Relaxed structures from a DFT study of the etch step *TiF2 + HF(g) → *TiF2-F + H (on 1 O) (HF splitting its H-F bond) on fluorinated rutile TiO2(110), with 5.2 terminal F and 5.2 bridging F per nm²

They can include metastable forms and reference structures, such as a clean host or a free molecule. Learned potentials proposed many of the starting structures, and made any amorphous part.

A slab (F12H12O72Ti36), relaxed in r2SCAN+rVV10 with the first 54 atoms held:
132
Lattice="10.9719 0 0 3.3121 10.4601 0 0 0 25" pbc="T T F"
H 0.694 0.504 6
H 3.074 2.247 6
H 5.455 3.991 6
H 7.835 5.734 6
H 10.216 7.477 6
H 12.597 9.221 6
H 6.2 1.511 6.433
O 2.484 1.582 6.391
O 4.865 3.325 6.391
H 8.581 3.255 6.433
H 10.962 4.998 6.433
O 7.245 5.068 6.391
H 2.371 6.741 6.433
O 9.626 6.812 6.391
H 4.751 8.485 6.433
O 12.007 8.555 6.391
H 7.132 10.228 6.433
O 3.415 10.299 6.391
O 6.676 0.872 7.001
O 9.057 2.615 7.001
O 11.438 4.358 7.001
O 2.846 6.102 7.001
O 5.227 7.845 7.001
O 7.608 9.588 7.001
Ti 0 0 8.27
Ti 5.486 0 8.27
O 9.032 0.152 8.27
O 4.321 1.591 8.27
Ti 2.381 1.743 8.27
Ti 7.867 1.743 8.27
O 11.413 1.895 8.27
O 6.701 3.335 8.27
Ti 4.761 3.487 8.27
Ti 10.247 3.487 8.27
O 2.821 3.639 8.27
O 9.082 5.078 8.27
Ti 1.656 5.23 8.27
Ti 7.142 5.23 8.27
O 5.202 5.382 8.27
O 11.463 6.821 8.27
Ti 4.037 6.973 8.27
Ti 9.523 6.973 8.27
O 7.583 7.125 8.27
O 2.871 8.565 8.27
Ti 6.417 8.717 8.27
Ti 11.903 8.717 8.27
O 9.963 8.869 8.27
O 5.252 10.308 8.27
O 6.676 0.872 9.538
O 9.057 2.615 9.538
O 11.438 4.358 9.538
O 2.846 6.102 9.538
O 5.227 7.845 9.538
O 7.608 9.588 9.538
O 2.406 1.735 10.279
O 4.785 3.477 10.28
O 7.166 5.221 10.28
O 9.547 6.965 10.279
O 11.927 8.708 10.28
O 3.336 10.451 10.279
O 8.619 0.722 11.529
Ti 6.682 0.851 11.5
O 4.761 0.997 11.545
O 11 2.466 11.529
Ti 9.059 2.601 11.498
O 7.141 2.741 11.544
O 2.409 4.209 11.529
Ti 11.442 4.341 11.499
O 9.522 4.485 11.544
O 4.79 5.953 11.529
Ti 2.852 6.081 11.499
O 11.903 6.227 11.544
O 7.17 7.696 11.529
Ti 5.228 7.83 11.498
O 3.311 7.971 11.544
O 9.551 9.439 11.529
Ti 7.611 9.571 11.498
O 5.692 9.715 11.544
Ti 1.157 0.828 11.574
Ti 3.542 2.568 11.57
Ti 5.923 4.313 11.573
Ti 8.3 6.058 11.573
Ti 10.683 7.798 11.573
Ti 13.062 9.543 11.572
O 2.397 1.734 12.82
O 4.777 3.478 12.82
O 7.157 5.221 12.82
O 9.538 6.964 12.82
O 11.918 8.708 12.82
O 3.327 10.451 12.82
O 6.697 0.853 13.521
O 9.078 2.596 13.521
O 11.459 4.339 13.522
O 2.868 6.082 13.521
O 5.248 7.825 13.521
O 7.629 9.569 13.522
Ti 7.937 1.658 14.711
Ti 10.316 3.403 14.713
Ti 1.725 5.147 14.713
Ti 4.107 6.89 14.714
Ti 6.487 8.632 14.71
Ti 8.868 10.375 14.717
O 9.032 0.162 14.777
O 4.36 1.548 14.797
O 11.412 1.905 14.777
O 6.741 3.293 14.798
O 2.822 3.65 14.777
O 9.121 5.035 14.799
O 5.203 5.393 14.779
O 11.502 6.778 14.798
O 7.583 7.136 14.778
O 2.911 8.521 14.798
O 9.964 8.88 14.778
O 5.29 10.264 14.797
Ti 2.442 1.673 14.899
Ti 4.821 3.414 14.9
Ti 7.201 5.156 14.904
Ti 9.583 6.899 14.902
Ti 11.965 8.645 14.901
Ti 3.375 10.389 14.903
F 6.697 0.854 16.02
F 9.078 2.596 16.019
F 11.459 4.34 16.02
F 2.867 6.082 16.02
F 5.248 7.826 16.02
F 7.628 9.57 16.02
F 10.965 0.016 16.654
F 2.375 1.76 16.651
F 4.758 3.503 16.652
F 7.139 5.248 16.655
F 9.519 6.991 16.653
F 11.897 8.733 16.653

A slab (F13H13O72Ti36), relaxed in r2SCAN+rVV10 with the first 54 atoms held:
134
Lattice="10.9719 0 0 3.3121 10.4601 0 0 0 25" pbc="T T F"
H 0.694 0.504 6
H 3.074 2.247 6
H 5.455 3.991 6
H 7.835 5.734 6
H 10.216 7.477 6
H 12.597 9.221 6
H 6.2 1.511 6.433
O 2.484 1.582 6.391
O 4.865 3.325 6.391
H 8.581 3.255 6.433
H 10.962 4.998 6.433
O 7.245 5.068 6.391
H 2.371 6.741 6.433
O 9.626 6.812 6.391
H 4.751 8.485 6.433
O 12.007 8.555 6.391
H 7.132 10.228 6.433
O 3.415 10.299 6.391
O 6.676 0.872 7.001
O 9.057 2.615 7.001
O 11.438 4.358 7.001
O 2.846 6.102 7.001
O 5.227 7.845 7.001
O 7.608 9.588 7.001
Ti 0 0 8.27
Ti 5.486 0 8.27
O 9.032 0.152 8.27
O 4.321 1.591 8.27
Ti 2.381 1.743 8.27
Ti 7.867 1.743 8.27
O 11.413 1.895 8.27
O 6.701 3.335 8.27
Ti 4.761 3.487 8.27
Ti 10.247 3.487 8.27
O 2.821 3.639 8.27
O 9.082 5.078 8.27
Ti 1.656 5.23 8.27
Ti 7.142 5.23 8.27
O 5.202 5.382 8.27
O 11.463 6.821 8.27
Ti 4.037 6.973 8.27
Ti 9.523 6.973 8.27
O 7.583 7.125 8.27
O 2.871 8.565 8.27
Ti 6.417 8.717 8.27
Ti 11.903 8.717 8.27
O 9.963 8.869 8.27
O 5.252 10.308 8.27
O 6.676 0.872 9.538
O 9.057 2.615 9.538
O 11.438 4.358 9.538
O 2.846 6.102 9.538
O 5.227 7.845 9.538
O 7.608 9.588 9.538
O 2.403 1.731 10.28
O 4.788 3.475 10.279
O 7.166 5.218 10.28
O 9.549 6.963 10.28
O 11.93 8.707 10.28
O 3.338 10.448 10.28
O 8.622 0.722 11.529
Ti 6.681 0.858 11.495
O 4.761 0.997 11.543
O 11.003 2.464 11.522
Ti 9.072 2.598 11.506
O 2.409 4.208 11.529
Ti 11.444 4.342 11.507
O 9.523 4.484 11.544
O 4.791 5.952 11.524
Ti 2.855 6.084 11.496
O 11.904 6.227 11.55
O 7.172 7.694 11.525
Ti 5.232 7.828 11.5
O 3.313 7.972 11.545
O 9.553 9.438 11.523
Ti 7.618 9.567 11.499
O 5.693 9.713 11.546
Ti 1.184 0.837 11.555
Ti 3.559 2.58 11.583
O 7.144 2.741 11.55
Ti 5.938 4.32 11.566
Ti 8.314 6.063 11.574
Ti 10.691 7.804 11.577
Ti 13.068 9.549 11.565
O 2.395 1.733 12.817
O 4.772 3.481 12.816
O 7.158 5.223 12.817
O 9.537 6.966 12.819
O 11.92 8.71 12.817
O 3.329 10.458 12.824
O 6.695 0.84 13.51
O 9.104 2.597 13.524
O 11.453 4.322 13.529
O 2.878 6.078 13.517
O 5.253 7.813 13.519
O 7.639 9.561 13.518
Ti 7.943 1.658 14.68
Ti 1.723 5.147 14.693
Ti 4.113 6.878 14.721
Ti 6.494 8.625 14.704
Ti 8.87 10.377 14.72
O 9.038 0.158 14.772
O 4.367 1.545 14.781
O 11.423 1.906 14.804
O 6.739 3.286 14.774
Ti 10.331 3.389 14.777
O 2.82 3.638 14.787
O 9.125 5.033 14.803
O 5.204 5.386 14.784
O 11.506 6.78 14.784
O 7.589 7.129 14.78
O 2.915 8.519 14.792
O 9.969 8.877 14.784
O 5.293 10.256 14.771
Ti 3.385 10.363 14.847
Ti 2.453 1.67 14.901
Ti 4.826 3.414 14.903
Ti 7.216 5.148 14.901
Ti 9.588 6.896 14.906
Ti 11.958 8.65 14.904
F 6.702 0.854 16.006
F 9.032 2.597 16.009
F 11.468 4.378 16.019
F 2.866 6.082 16.012
F 5.253 7.826 16.017
F 7.625 9.569 16.016
F 0.021 0.016 16.639
F 2.43 1.681 16.655
F 4.769 3.483 16.653
F 7.144 5.225 16.651
F 9.528 6.991 16.655
F 11.914 8.726 16.655
H 11.068 1.494 17.688
F 10.926 2.391 17.89

A slab (F13H13O72Ti36), relaxed in r2SCAN+rVV10 with the first 54 atoms held:
134
Lattice="10.9719 0 0 3.3121 10.4601 0 0 0 25" pbc="T T F"
H 0.694 0.504 6
H 3.074 2.247 6
H 5.455 3.991 6
H 7.835 5.734 6
H 10.216 7.477 6
H 12.597 9.221 6
H 6.2 1.511 6.433
O 2.484 1.582 6.391
O 4.865 3.325 6.391
H 8.581 3.255 6.433
H 10.962 4.998 6.433
O 7.245 5.068 6.391
H 2.371 6.741 6.433
O 9.626 6.812 6.391
H 4.751 8.485 6.433
O 12.007 8.555 6.391
H 7.132 10.228 6.433
O 3.415 10.299 6.391
O 6.676 0.872 7.001
O 9.057 2.615 7.001
O 11.438 4.358 7.001
O 2.846 6.102 7.001
O 5.227 7.845 7.001
O 7.608 9.588 7.001
Ti 0 0 8.27
Ti 5.486 0 8.27
O 9.032 0.152 8.27
O 4.321 1.591 8.27
Ti 2.381 1.743 8.27
Ti 7.867 1.743 8.27
O 11.413 1.895 8.27
O 6.701 3.335 8.27
Ti 4.761 3.487 8.27
Ti 10.247 3.487 8.27
O 2.821 3.639 8.27
O 9.082 5.078 8.27
Ti 1.656 5.23 8.27
Ti 7.142 5.23 8.27
O 5.202 5.382 8.27
O 11.463 6.821 8.27
Ti 4.037 6.973 8.27
Ti 9.523 6.973 8.27
O 7.583 7.125 8.27
O 2.871 8.565 8.27
Ti 6.417 8.717 8.27
Ti 11.903 8.717 8.27
O 9.963 8.869 8.27
O 5.252 10.308 8.27
O 6.676 0.872 9.538
O 9.057 2.615 9.538
O 11.438 4.358 9.538
O 2.846 6.102 9.538
O 5.227 7.845 9.538
O 7.608 9.588 9.538
O 2.406 1.737 10.28
O 4.787 3.48 10.279
O 7.167 5.223 10.279
O 9.545 6.963 10.281
O 11.927 8.71 10.279
O 3.335 10.451 10.28
O 8.62 0.723 11.534
Ti 6.673 0.847 11.497
O 4.759 0.999 11.54
O 11.001 2.466 11.528
Ti 9.054 2.596 11.504
O 7.142 2.743 11.544
O 2.409 4.21 11.534
Ti 11.433 4.333 11.506
O 9.522 4.486 11.541
O 4.791 5.952 11.529
Ti 2.841 6.08 11.498
O 11.902 6.227 11.545
O 7.17 7.696 11.531
Ti 5.223 7.82 11.5
O 3.311 7.972 11.541
O 9.551 9.439 11.528
Ti 7.602 9.569 11.501
O 5.691 9.715 11.542
Ti 1.156 0.824 11.575
Ti 3.533 2.565 11.578
Ti 5.912 4.306 11.568
Ti 8.305 6.062 11.556
Ti 10.685 7.802 11.582
Ti 13.063 9.543 11.569
O 2.395 1.734 12.822
O 4.78 3.479 12.82
O 7.163 5.221 12.824
O 9.538 6.965 12.821
O 11.921 8.703 12.819
O 3.328 10.453 12.821
O 6.686 0.853 13.512
O 9.089 2.609 13.524
O 11.447 4.334 13.529
O 2.869 6.09 13.519
O 5.239 7.829 13.52
O 7.625 9.577 13.519
Ti 7.937 1.659 14.685
Ti 1.719 5.146 14.699
Ti 4.096 6.896 14.721
Ti 6.483 8.634 14.704
Ti 8.864 10.379 14.72
O 9.029 0.158 14.76
O 4.359 1.552 14.801
O 11.412 1.912 14.795
O 6.741 3.299 14.79
Ti 10.31 3.41 14.765
O 2.826 3.65 14.774
O 9.12 5.038 14.812
O 5.204 5.396 14.78
O 11.496 6.779 14.805
O 7.576 7.138 14.758
O 2.91 8.523 14.806
O 9.965 8.886 14.768
O 5.286 10.27 14.801
Ti 2.437 1.673 14.911
Ti 4.815 3.416 14.907
Ti 7.191 5.158 14.854
Ti 9.578 6.906 14.899
Ti 11.959 8.648 14.906
Ti 3.369 10.393 14.907
F 6.699 0.859 16.009
F 9.062 2.558 16.012
F 11.488 4.341 16.021
F 2.866 6.081 16.015
F 5.25 7.83 16.019
F 7.627 9.566 16.017
F 7.154 5.264 16.645
F 9.473 7.047 16.645
F 10.953 0.027 16.656
F 2.392 1.755 16.661
F 4.765 3.506 16.658
F 11.892 8.747 16.655
H 8.594 4.887 17.709
F 9.409 4.478 17.893

A slab (F13H13O72Ti36), relaxed in r2SCAN+rVV10 with the first 54 atoms held:
134
Lattice="10.9719 0 0 3.3121 10.4601 0 0 0 25" pbc="T T F"
H 0.694 0.504 6
H 3.074 2.247 6
H 5.455 3.991 6
H 7.835 5.734 6
H 10.216 7.477 6
H 12.597 9.221 6
H 6.2 1.511 6.433
O 2.484 1.582 6.391
O 4.865 3.325 6.391
H 8.581 3.255 6.433
H 10.962 4.998 6.433
O 7.245 5.068 6.391
H 2.371 6.741 6.433
O 9.626 6.812 6.391
H 4.751 8.485 6.433
O 12.007 8.555 6.391
H 7.132 10.228 6.433
O 3.415 10.299 6.391
O 6.676 0.872 7.001
O 9.057 2.615 7.001
O 11.438 4.358 7.001
O 2.846 6.102 7.001
O 5.227 7.845 7.001
O 7.608 9.588 7.001
Ti 0 0 8.27
Ti 5.486 0 8.27
O 9.032 0.152 8.27
O 4.321 1.591 8.27
Ti 2.381 1.743 8.27
Ti 7.867 1.743 8.27
O 11.413 1.895 8.27
O 6.701 3.335 8.27
Ti 4.761 3.487 8.27
Ti 10.247 3.487 8.27
O 2.821 3.639 8.27
O 9.082 5.078 8.27
Ti 1.656 5.23 8.27
Ti 7.142 5.23 8.27
O 5.202 5.382 8.27
O 11.463 6.821 8.27
Ti 4.037 6.973 8.27
Ti 9.523 6.973 8.27
O 7.583 7.125 8.27
O 2.871 8.565 8.27
Ti 6.417 8.717 8.27
Ti 11.903 8.717 8.27
O 9.963 8.869 8.27
O 5.252 10.308 8.27
O 6.676 0.872 9.538
O 9.057 2.615 9.538
O 11.438 4.358 9.538
O 2.846 6.102 9.538
O 5.227 7.845 9.538
O 7.608 9.588 9.538
O 2.404 1.737 10.28
O 4.786 3.48 10.279
O 7.165 5.223 10.28
O 9.544 6.964 10.28
O 11.927 8.711 10.279
O 3.334 10.452 10.279
O 8.62 0.726 11.537
Ti 6.679 0.851 11.495
O 4.759 1 11.538
O 10.999 2.467 11.53
Ti 9.059 2.602 11.507
O 7.142 2.744 11.544
O 2.407 4.211 11.535
Ti 11.438 4.336 11.507
O 9.521 4.488 11.538
O 4.79 5.954 11.531
Ti 2.845 6.086 11.496
O 11.901 6.229 11.544
O 7.169 7.697 11.531
Ti 5.229 7.824 11.5
O 3.31 7.973 11.539
O 9.55 9.44 11.528
Ti 7.608 9.574 11.499
O 5.691 9.717 11.54
Ti 1.163 0.829 11.573
Ti 3.538 2.572 11.58
Ti 5.918 4.312 11.565
Ti 8.312 6.069 11.554
Ti 10.689 7.807 11.585
Ti 13.067 9.549 11.566
O 2.393 1.738 12.821
O 4.776 3.482 12.818
O 7.162 5.224 12.825
O 9.534 6.969 12.818
O 11.917 8.707 12.816
O 3.327 10.455 12.819
O 6.681 0.859 13.512
O 9.084 2.624 13.527
O 11.437 4.342 13.53
O 2.862 6.096 13.516
O 5.234 7.838 13.518
O 7.621 9.585 13.518
Ti 5.456 0.052 14.719
Ti 7.832 1.804 14.685
Ti 12.594 5.279 14.694
Ti 3.991 7.04 14.719
Ti 6.378 8.779 14.702
O 9.024 0.168 14.786
O 4.356 1.559 14.779
O 11.408 1.915 14.816
O 6.734 3.304 14.768
Ti 10.206 3.554 14.776
O 2.821 3.657 14.795
O 9.122 5.051 14.801
Ti 7.095 5.294 14.846
O 5.197 5.401 14.798
O 11.486 6.785 14.782
O 7.572 7.145 14.778
O 2.9 8.528 14.77
O 9.959 8.894 14.789
O 5.285 10.278 14.769
Ti 10.94 0.058 14.898
Ti 2.355 1.79 14.91
Ti 4.74 3.522 14.908
Ti 9.499 7.021 14.905
Ti 11.875 8.763 14.905
F 6.69 0.87 16.009
F 9.052 2.569 16.014
F 11.488 4.35 16.021
F 2.856 6.097 16.013
F 5.238 7.843 16.015
F 7.616 9.578 16.015
F 7.189 5.208 16.64
F 3.353 10.394 16.646
F 2.431 1.698 16.659
F 4.806 3.452 16.659
F 9.507 7.008 16.658
F 11.939 8.678 16.654
H 8.601 4.857 17.679
F 9.426 4.484 17.897

A slab (F13H13O72Ti36), relaxed in r2SCAN+rVV10 with the first 54 atoms held:
134
Lattice="10.9719 0 0 3.3121 10.4601 0 0 0 25" pbc="T T F"
H 0.694 0.504 6
H 3.074 2.247 6
H 5.455 3.991 6
H 7.835 5.734 6
H 10.216 7.477 6
H 12.597 9.221 6
H 6.2 1.511 6.433
O 2.484 1.582 6.391
O 4.865 3.325 6.391
H 8.581 3.255 6.433
H 10.962 4.998 6.433
O 7.245 5.068 6.391
H 2.371 6.741 6.433
O 9.626 6.812 6.391
H 4.751 8.485 6.433
O 12.007 8.555 6.391
H 7.132 10.228 6.433
O 3.415 10.299 6.391
O 6.676 0.872 7.001
O 9.057 2.615 7.001
O 11.438 4.358 7.001
O 2.846 6.102 7.001
O 5.227 7.845 7.001
O 7.608 9.588 7.001
Ti 0 0 8.27
Ti 5.486 0 8.27
O 9.032 0.152 8.27
O 4.321 1.591 8.27
Ti 2.381 1.743 8.27
Ti 7.867 1.743 8.27
O 11.413 1.895 8.27
O 6.701 3.335 8.27
Ti 4.761 3.487 8.27
Ti 10.247 3.487 8.27
O 2.821 3.639 8.27
O 9.082 5.078 8.27
Ti 1.656 5.23 8.27
Ti 7.142 5.23 8.27
O 5.202 5.382 8.27
O 11.463 6.821 8.27
Ti 4.037 6.973 8.27
Ti 9.523 6.973 8.27
O 7.583 7.125 8.27
O 2.871 8.565 8.27
Ti 6.417 8.717 8.27
Ti 11.903 8.717 8.27
O 9.963 8.869 8.27
O 5.252 10.308 8.27
O 6.676 0.872 9.538
O 9.057 2.615 9.538
O 11.438 4.358 9.538
O 2.846 6.102 9.538
O 5.227 7.845 9.538
O 7.608 9.588 9.538
O 2.402 1.73 10.278
O 4.777 3.481 10.284
O 7.159 5.232 10.296
O 9.527 6.972 10.297
O 11.912 8.735 10.287
O 3.322 10.454 10.279
Ti 1.216 0.848 11.423
Ti 6.663 0.896 11.531
O 4.755 1.01 11.541
O 11.001 2.453 11.527
Ti 9.086 2.586 11.49
Ti 3.653 2.687 11.53
O 7.127 2.749 11.507
O 2.426 4.209 11.508
O 9.51 4.487 11.548
O 4.787 5.957 11.547
Ti 2.833 6.091 11.528
Ti 8.336 6.084 11.536
O 11.9 6.255 11.496
Ti 5.222 7.827 11.531
O 3.303 7.986 11.531
Ti 13.023 9.519 11.545
Ti 7.625 9.572 11.523
O 5.683 9.727 11.53
O 8.629 0.734 11.58
Ti 11.433 4.346 11.576
O 7.167 7.702 11.554
Ti 10.683 7.803 11.639
O 9.55 9.45 11.557
Ti 5.999 4.374 11.658
O 2.395 1.719 12.816
O 4.782 3.46 12.831
O 7.148 5.221 12.838
O 9.539 6.968 12.837
O 11.93 8.694 12.832
O 3.351 10.437 12.819
O 11.522 4.441 13.442
O 8.99 2.7 13.509
O 2.806 6.091 13.53
O 5.196 7.85 13.528
O 7.598 9.608 13.529
O 6.693 0.923 13.553
H 9.282 3.575 13.861
Ti 2.396 1.727 14.637
Ti 3.353 10.427 14.64
Ti 12.504 5.106 14.719
Ti 4.019 6.845 14.741
Ti 6.42 8.65 14.728
Ti 8.859 10.378 14.73
O 9.017 0.186 14.756
Ti 7.936 1.723 14.767
O 11.432 1.862 14.777
O 2.812 3.637 14.797
O 9.018 5.111 14.829
O 5.149 5.387 14.791
O 7.539 7.173 14.796
O 9.963 8.923 14.774
O 4.312 1.569 14.894
O 6.726 3.306 14.918
O 11.479 6.789 14.89
Ti 9.519 6.864 14.942
O 2.881 8.568 14.885
O 5.266 10.284 14.871
Ti 4.762 3.425 15.018
Ti 7.182 5.191 14.995
Ti 11.942 8.67 14.987
F 6.703 0.868 16.044
F 2.841 6.082 16.035
F 5.216 7.823 16.025
F 7.622 9.579 16.024
F 9.186 2.472 16.16
F 11.499 4.167 16.17
F 10.818 0.45 16.721
F 1.963 2.003 16.742
Ti 11.087 2.31 16.682
F 7.058 5.329 16.738
F 9.469 7.067 16.688
F 11.85 8.824 16.727
F 4.707 3.537 16.762
F 10.813 2.659 18.368
